Relaxed structures from a DFT study of the gas-phase insertion ZrCl4 + SiF2 → Zr(SiClF2)Cl3

They can include metastable forms and fragments. Learned potentials proposed many of the starting structures.

A free molecule (4 Cl, 2 F, 1 Si and 1 Zr atoms, singlet), relaxed in ωB97X-D3(BJ):
8
pbc="F F F"
Zr 1.087 -0.271 0.391
Cl 1.93 1.628 1.417
Cl 2.514 -0.68 -1.388
Cl 0.991 -1.87 2.065
F -2.636 0.621 0.491
Si -1.29 0.636 -0.352
F -1.651 1.381 -1.707
Cl -0.946 -1.444 -0.916

An intermediate (4 Cl, 2 F, 1 Si and 1 Zr atoms, singlet), relaxed in ωB97X-D3(BJ):
8
pbc="F F F"
Zr -0.153 -0.017 0.7
Cl 0.793 1.611 2.037
Cl -2.383 -0.049 1.297
Cl 0.672 -1.989 1.597
Cl -0.566 1.664 -1.288
F 1.563 -0.039 -0.82
Si 0.558 -0.082 -2.232
F -0.485 -1.1 -1.292

The reactants' complex (4 Cl, 2 F, 1 Si and 1 Zr atoms, singlet), relaxed in ωB97X-D3(BJ):
8
pbc="F F F"
Zr -0.852 -0.229 0.462
Cl -2.735 0.883 1.225
Cl -1.633 -1.084 -1.538
Cl -0.604 -1.828 2.116
Cl 0.51 1.817 0.535
F 1.207 -0.81 -0.218
Si 2.343 0.468 -0.558
F 1.764 0.783 -2.025
